Relaxed structures: Cmcm Sr2Ta2O7(010) on I-42d CuGaSe2(110)

2 cells of Sr2Ta2O7(010) on 1 of CuGaSe2(110), with [101] along [1-11]; the film is strained by +0.0% and −3.0% in the plane and +1.3% along its normal. The learned potential PET-MAD placed the film on the substrate, for up to three pairs of terminations. DFT then relaxed up to 6 Å on each side of the interface, with the rest of the substrate held and the rest of the film rigid, and the same atoms of each slab alone.

The interface (12 Cu, 12 Ga, 56 O, 24 Se, 16 Sr and 16 Ta atoms), relaxed in r2SCAN+rVV10:
136
Lattice="6.7912 0 0 -2.1829 6.4309 0 0 0 64" pbc="T T F"
Se 3.39 2.473 7.348
Se -1.146 5.7 7.69
Ga 3.076 0.388 8.269
Cu 5.298 3.41 8.294
Cu 2.5 3.028 9.49
Ga 6.724 0.004 9.688
Se 0.098 2.423 9.703
Se 2.306 5.522 9.698
Se 3.437 2.401 11.634
Cu 1.205 6.423 11.643
Ga -1.067 3.226 11.658
Se -1.071 5.647 11.678
Cu 0 0 13.637
Ga 2.304 3.215 13.637
Se 2.343 5.639 13.621
Se 0.021 2.399 13.652
Ga 3.396 0 15.615
Se 3.435 2.424 15.63
Cu -1.091 3.215 15.615
Se -1.07 5.615 15.599
Ga 0 0 17.593
Se 0.039 2.424 17.577
Cu 2.304 3.215 17.593
Se 2.326 5.615 17.608
Cu 3.396 0 19.57
Se 3.417 2.399 19.555
Ga -1.091 3.215 19.57
Se -1.052 5.639 19.586
Cu 0 0 21.548
Ga 2.304 3.215 21.548
Se 2.343 5.639 21.533
Se 0.021 2.399 21.564
Ga 3.396 0 23.526
Se 3.435 2.424 23.542
Cu -1.091 3.215 23.526
Se -1.07 5.615 23.511
Se 0.06 2.411 25.438
Cu 2.333 3.192 25.55
Se 2.341 5.599 25.501
Ga -2.177 6.422 25.511
Ga 5.679 3.212 27.376
Cu 3.461 0 27.455
Se -0.987 5.625 27.482
Se 3.403 2.399 27.561
Se 0.009 2.365 29.321
Ga 2.155 3.398 29.44
Cu 4.62 6.391 29.363
Se 2.338 5.72 29.457
O 2.709 2.858 31.247
Sr 5.058 3.763 31.412
O -1.601 6.207 31.386
Sr 2.95 0.373 31.853
O 5.143 1.432 32.097
O 0.499 4.388 32.087
Ta 6.408 0.386 32.867
Ta 1.876 3.543 32.884
O 3.135 5.105 33.004
O 1.014 1.791 33.226
O 3.251 2.698 34.408
O -1.328 5.798 34.425
O 5.552 0.934 34.704
O 1.084 4.18 34.685
Sr 0.891 1.861 35.835
Ta 4.283 1.875 35.757
Ta -0.216 5.082 35.761
Sr 3.207 5.072 35.803
O 3.096 0.283 35.932
O 5.445 3.468 35.995
O 5.407 1.063 37.279
O 3.164 2.666 37.275
O 0.92 4.278 37.279
O -1.323 5.881 37.275
O 0.89 1.865 38.564
O 3.195 5.081 38.564
Sr 3.136 0.257 38.763
Ta 6.531 0.258 38.776
Ta 2.044 3.473 38.776
Sr 5.44 3.472 38.763
O 5.362 1.076 40.017
O 3.217 2.647 40.009
O 0.875 4.292 40.017
O -1.27 5.862 40.009
O 3.133 0.259 41.402
O 5.438 3.474 41.402
Ta 4.287 1.866 41.675
Ta -0.2 5.082 41.675
O 5.377 1.098 42.966
O 3.201 2.632 42.972
O 0.89 4.313 42.966
O -1.286 5.847 42.972
Sr 0.894 1.865 43.172
Sr 3.198 5.08 43.172
Sr 4.289 1.864 45.145
Sr -0.198 5.079 45.145
O -0.194 2.63 45.349
O 2.11 5.845 45.349
O 1.982 1.097 45.357
O 4.286 4.313 45.357
Ta 0.889 1.862 46.647
Ta 3.193 5.078 46.647
O 6.526 0.26 46.921
O 2.039 3.475 46.921
O 1.964 1.078 48.31
O -0.179 2.647 48.314
O 4.268 4.293 48.31
O 2.125 5.863 48.314
Ta 3.136 0.258 49.547
Ta 5.44 3.473 49.547
Sr 6.531 0.257 49.558
Sr 2.044 3.473 49.558
O 4.287 1.864 49.76
O -0.2 5.08 49.76
O 2.012 1.058 51.048
O 4.316 4.274 51.048
O -0.232 2.671 51.051
O 2.072 5.886 51.051
O 6.53 0.258 52.337
O 2.042 3.473 52.337
Ta 0.893 1.869 52.545
Ta 3.197 5.084 52.545
Sr 4.289 1.867 52.553
Sr -0.198 5.082 52.553
O 2.042 1.039 53.795
O -0.271 2.696 53.784
O 4.346 4.254 53.795
O 2.033 5.912 53.784
O 4.287 1.865 55.183
O -0.201 5.08 55.183
Ta 3.141 0.252 55.527
Ta 5.445 3.467 55.527
Sr 6.543 0.247 56.181
Sr 2.056 3.462 56.181
O 1.995 1.071 56.677
O -0.189 2.637 56.657
O 4.299 4.286 56.677
O 2.115 5.852 56.657

The strained slab of Cmcm Sr2Ta2O7(010) alone (56 O, 16 Sr and 16 Ta atoms), relaxed in r2SCAN+rVV10:
88
Lattice="6.7912 0 0 -2.1829 6.4309 0 0 0 38.4" pbc="T T F"
O 3.044 2.678 6.646
O -1.376 5.988 6.646
O 5.253 1.119 6.824
Sr 5.312 3.558 6.844
O 0.811 4.397 6.824
Sr 3.014 0.338 7.389
Ta 6.478 0.291 7.882
Ta 1.989 3.504 7.882
O 0.833 1.901 8.231
O 3.262 5.027 8.211
O 3.147 2.574 9.542
O -1.243 5.924 9.542
O 5.476 0.929 9.68
O 1.061 4.247 9.681
Ta 4.296 1.841 10.848
Sr 0.902 1.851 10.847
Ta -0.181 5.071 10.848
Sr 3.22 5.057 10.858
O 5.442 3.464 10.999
O 3.146 0.242 11.086
O 3.182 2.648 12.349
O -1.305 5.863 12.349
O 5.424 1.045 12.353
O 0.937 4.26 12.353
O 0.908 1.847 13.638
O 3.212 5.063 13.638
Sr 3.153 0.239 13.837
Sr 5.457 3.454 13.837
Ta 6.548 0.239 13.851
Ta 2.061 3.455 13.851
O 5.38 1.058 15.091
O 3.235 2.628 15.083
O 0.893 4.274 15.091
O -1.252 5.844 15.083
O 3.151 0.241 16.476
O 5.455 3.456 16.476
Ta 4.304 1.848 16.749
Ta -0.183 5.064 16.749
O 5.394 1.08 18.041
O 3.218 2.614 18.046
O 0.907 4.295 18.041
O -1.269 5.829 18.046
Sr 0.911 1.847 18.246
Sr 3.215 5.062 18.246
Sr 4.306 1.845 20.22
Sr -0.181 5.061 20.22
O 2 1.079 20.431
O -0.177 2.612 20.423
O 4.304 4.294 20.431
O 2.128 5.827 20.423
Ta 0.907 1.844 21.721
Ta 3.211 5.06 21.721
O 6.543 0.242 21.996
O 2.056 3.457 21.996
O 1.981 1.06 23.385
O -0.162 2.629 23.388
O 4.285 4.275 23.385
O 2.143 5.845 23.388
Ta 3.153 0.24 24.621
Sr 6.548 0.239 24.632
Sr 2.061 3.454 24.632
Ta 5.457 3.455 24.621
O 4.305 1.846 24.834
O -0.182 5.061 24.834
O 2.03 1.04 26.122
O -0.215 2.653 26.126
O 4.334 4.255 26.122
O 2.089 5.868 26.126
O 6.547 0.24 27.411
O 2.06 3.455 27.411
Sr 4.306 1.849 27.627
Ta 0.91 1.85 27.619
Sr -0.181 5.064 27.627
Ta 3.215 5.066 27.619
O 2.059 1.021 28.87
O -0.253 2.678 28.858
O 4.364 4.236 28.87
O 2.051 5.893 28.858
O 4.304 1.847 30.257
O -0.183 5.062 30.257
Ta 3.158 0.234 30.601
Ta 5.462 3.449 30.601
Sr 6.561 0.229 31.255
Sr 2.074 3.444 31.255
O -0.172 2.619 31.731
O 2.132 5.834 31.731
O 2.012 1.052 31.752
O 4.317 4.268 31.752
